Relaxed structures from a DFT study of these cases:
- the sublimation Zn2(C10H24N3O)2(Me)2(s) → Zn2(C10H24N3O)2(Me)2(g) (C10H24N3O has SMILES CN(C)CC([O-])(CN(C)C)CN(C)C); molecular crystal, 2 formula units per primitive cell
- the sublimation 1/2 Zn2(C10H24N3O)2(Me)2(s) → ZnC11H27N3O(g) (C10H24N3O has SMILES CN(C)CC([O-])(CN(C)C)CN(C)C); molecular crystal, 2 formula units per primitive cell
- gaseous Zn2(C10H24N3O)2(Me)2 in the saturated vapor over solid Zn2(C10H24N3O)2(Me)2 (C10H24N3O has SMILES CN(C)CC([O-])(CN(C)C)CN(C)C); molecular crystal, 2 formula units per primitive cell
- gaseous ZnC11H27N3O in the saturated vapor over solid Zn2(C10H24N3O)2(Me)2 (C10H24N3O has SMILES CN(C)CC([O-])(CN(C)C)CN(C)C); molecular crystal, 2 formula units per primitive cell
- gaseous Zn2(C10H24N3O)2(Me)2 (C10H24N3O has SMILES CN(C)CC([O-])(CN(C)C)CN(C)C); 2 formula units per primitive cell
- gaseous ZnC11H27N3O, the monomer of Zn2(C10H24N3O)2(Me)2 (C10H24N3O has SMILES CN(C)CC([O-])(CN(C)C)CN(C)C); 2 formula units per primitive cell

They can include metastable forms, forms that only their symmetry keeps from distorting, and reference structures, such as a clean host or a free molecule. Many lattices were held, and may come from another functional.

The crystal (ZnC11H27N3O), relaxed in rev-vdW-DF2 with the lattice free:
{"group": "P2_1/c", "cell": {"a": 9.776, "b": 13.663, "c": 11.834, "beta": 115.85}, "sites": [["C", "4e", 0.0108, 0.6956, 0.5244], ["C", "4e", 0.1808, 0.102, 0.7826], ["C", "4e", 0.1887, 0.61, 0.4731], ["C", "4e", 0.209, 0.7165, 0.9938], ["C", "4e", 0.2183, 0.6221, 0.0686], ["C", "4e", 0.2194, 0.108, 0.398], ["C", "4e", 0.2294, 0.544, 0.8014], ["C", "4e", 0.2953, 0.5392, 0.0272], ["C", "4e", 0.3114, 0.6392, 0.2108], ["C", "4e", 0.428, 0.0978, 0.1488], ["C", "4e", 0.4901, 0.2361, 0.7151], ["H", "4e", 0.0041, 0.2456, 0.419], ["H", "4e", 0.0151, 0.1249, 0.9445], ["H", "4e", 0.0729, 0.2078, 0.0754], ["H", "4e", 0.1166, 0.6135, 0.3695], ["H", "4e", 0.1281, 0.704, 0.8934], ["H", "4e", 0.1401, 0.1371, 0.3057], ["H", "4e", 0.1516, 0.1803, 0.7783], ["H", "4e", 0.1544, 0.5111, 0.7104], ["H", "4e", 0.1594, 0.5423, 0.5083], ["H", "4e", 0.1804, 0.0721, 0.8688], ["H", "4e", 0.1953, 0.1434, 0.4705], ["H", "4e", 0.2086, 0.6231, 0.7952], ["H", "4e", 0.255, 0.6981, 0.2394], ["H", "4e", 0.2989, 0.0974, 0.7942], ["H", "4e", 0.3017, 0.5717, 0.2578], ["H", "4e", 0.3082, 0.605, 0.4886], ["H", "4e", 0.3084, 0.1129, 0.1273], ["H", "4e", 0.3174, 0.0209, 0.5952], ["H", "4e", 0.3225, 0.7292, 0.9973], ["H", "4e", 0.3369, 0.1256, 0.4129], ["H", "4e", 0.349, 0.5308, 0.8195], ["H", "4e", 0.3715, 0.2216, 0.6972], ["H", "4e", 0.406, 0.5631, 0.0323], ["H", "4e", 0.4337, 0.6881, 0.7087], ["H", "4e", 0.4408, 0.1084, 0.0603], ["H", "4e", 0.452, 0.0205, 0.1769], ["H", "4e", 0.497, 0.7168, 0.8716], ["N", "4e", 0.1668, 0.6941, 0.539], ["N", "4e", 0.1967, 0.0011, 0.4004], ["N", "4e", 0.4729, 0.6616, 0.2499], ["O", "4e", 0.0706, 0.5893, 0.0471], ["Zn", "4e", 0.038, 0.0325, 0.6308]]}

A free molecule (22 C, 54 H, 6 N, 2 O and 2 Zn atoms), relaxed in rev-vdW-DF2:
86
pbc="F F F"
H 4.068 -1.344 3.006
H 2.585 -0.644 2.28
H 3.866 -1.303 1.22
H 4.229 -3.853 1.29
H 3.174 -4.783 2.406
H 4.4 -3.662 3.064
H 0.112 -3.264 5.396
H 1.427 -3.721 4.259
H 0.181 -4.924 4.724
H -2.049 -4.712 3.855
H -2.444 -3.429 2.686
H -2.23 -3.019 4.416
H -4.068 1.344 -3.006
H -2.585 0.644 -2.28
H -3.866 1.303 -1.22
H -4.229 3.853 -1.29
H -3.174 4.783 -2.406
H -4.4 3.662 -3.064
H -0.112 3.264 -5.396
H -1.427 3.721 -4.259
H -0.181 4.924 -4.724
H 2.049 4.712 -3.855
H 2.444 3.429 -2.686
H 2.23 3.019 -4.416
H 1.376 -4.016 1.308
H 2.116 -2.777 0.239
H 0.674 -1.672 3.46
H -0.999 -1.469 2.902
H -1.376 4.016 -1.308
H -2.116 2.777 -0.239
H -0.674 1.672 -3.46
H 0.999 1.469 -2.902
H 1.078 -3.835 -1.169
H 0.313 -3.344 -2.697
H -0.537 -4.485 -1.599
H -1.595 -1.929 -2.719
H -2.244 -1.254 -1.202
H -2.489 -2.998 -1.588
H -1.078 3.835 1.169
H -0.313 3.344 2.697
H 0.537 4.485 1.599
H 1.595 1.929 2.719
H 2.244 1.254 1.202
H 2.489 2.998 1.588
H -0.913 -3.752 0.669
H -1.654 -2.129 0.745
H 0.913 3.752 -0.669
H 1.654 2.129 -0.745
H 3.101 0.054 -2.056
H 2.991 -1.716 -1.997
H 2.149 -0.812 -3.278
H -3.101 -0.054 2.056
H -2.991 1.716 1.997
H -2.149 0.812 3.278
N 2.682 -2.741 2.284
N -0.434 -3.477 3.329
N -2.682 2.741 -2.284
N 0.434 3.477 -3.329
O 0.62 -0.76 0.977
O -0.62 0.76 -0.977
C 3.333 -1.44 2.192
C 3.669 -3.811 2.255
C 0.362 -3.863 4.488
C -1.855 -3.662 3.585
C -3.333 1.44 -2.192
C -3.669 3.811 -2.255
C -0.362 3.863 -4.488
C 1.855 3.662 -3.585
C 1.673 -2.955 1.248
C -0.114 -2.128 2.838
C -1.673 2.955 -1.248
C 0.114 2.128 -2.838
C 0.386 -2.108 1.376
C -0.386 2.108 -1.376
C 0.121 -3.594 -1.644
C -1.788 -2.142 -1.657
C -0.121 3.594 1.644
C 1.788 2.142 1.657
C -0.738 -2.678 0.471
C 0.738 2.678 -0.471
C 2.418 -0.798 -2.209
C -2.418 0.798 2.209
N -0.513 -2.441 -0.98
N 0.513 2.441 0.98
Zn 0.827 -0.663 -1.063
Zn -0.827 0.663 1.063

A free molecule (11 C, 27 H, 3 N, 1 O and 1 Zn atoms), relaxed in rev-vdW-DF2:
43
pbc="F F F"
H -3.458 1.815 1.382
H -2.713 0.193 1.167
H -3.341 1.082 -0.254
H -2.077 3.176 -0.985
H -0.672 3.666 0.02
H -2.326 3.758 0.691
H 1.01 1.981 3.844
H 0.141 2.628 2.411
H 1.87 3.021 2.666
H 3.534 1.339 2.298
H 3.077 -0.272 1.699
H 2.761 0.163 3.408
H -3.265 -3.615 -1.94
H -2.374 -2.803 -3.251
H -1.683 -4.242 -2.464
H 0.281 1.69 -0.433
H -1.061 0.765 -1.192
H -0.461 0.396 2.452
H 0.757 -0.889 2.342
H 0.238 0.238 -2.644
H 0.419 -1.224 -3.649
H 1.874 -0.395 -3.002
H 1.178 -3.265 -2.707
H 1.436 -3.421 -0.946
H 2.615 -2.51 -1.944
H 1.91 -0.053 -0.561
H 1.61 -1.584 0.31
O -1.052 -1.249 0.548
N -1.517 1.824 0.587
N 1.48 1.083 1.95
Zn -1.361 -2.185 -1.015
C -2.825 1.192 0.731
C -1.654 3.169 0.048
C 1.105 2.235 2.762
C 2.769 0.55 2.361
C -2.263 -3.324 -2.287
C -0.585 1.041 -0.217
C 0.423 0.063 1.886
C -0.056 -0.253 0.451
C 0.824 -0.678 -2.784
C 1.541 -2.746 -1.807
C 1.15 -0.828 -0.346
N 0.743 -1.53 -1.588

A free molecule (11 C, 27 H, 3 N, 1 O and 1 Zn atoms), relaxed in rev-vdW-DF2:
43
pbc="F F F"
H -1.093 2.031 1.676
H 0.045 3.364 1.324
H -0.349 2.952 3.028
H 2.496 3.011 1.91
H 2.927 1.462 2.71
H 1.925 2.661 3.573
H -1.166 -3.035 3.188
H 0.056 -3.63 2.015
H -1.66 -4.077 1.818
H -2.722 -0.818 0.64
H -2.895 -1.406 2.327
H -3.232 -2.511 0.952
H -0.749 2.525 -3.936
H -2.048 1.335 -4.188
H -2.363 2.807 -3.237
H 2.13 0.364 0.923
H 1.297 1.661 0.007
H 0.679 -1.469 1.924
H -0.648 -0.389 2.389
H 2.699 -0.525 -2.549
H 2.179 0.966 -1.702
H 1.788 0.746 -3.428
H 0.17 -0.854 -4.119
H -0.747 -1.803 -2.913
H 0.974 -2.189 -3.231
H 1.643 -1.409 -0.527
H -0.059 -1.89 -0.782
O -1.074 0.561 -0.097
N 0.917 1.567 2.094
N -1.188 -2.115 1.244
Zn -1.053 1.095 -1.866
C -0.181 2.526 2.028
C 2.125 2.206 2.591
C -0.978 -3.265 2.112
C -2.585 -1.688 1.292
C -1.612 2.035 -3.458
C 1.169 0.901 0.822
C -0.265 -1.024 1.564
C 0.082 -0.107 0.363
C 1.891 0.23 -2.462
C 0.234 -1.368 -3.149
C 0.629 -1.031 -0.765
N 0.612 -0.403 -2.105
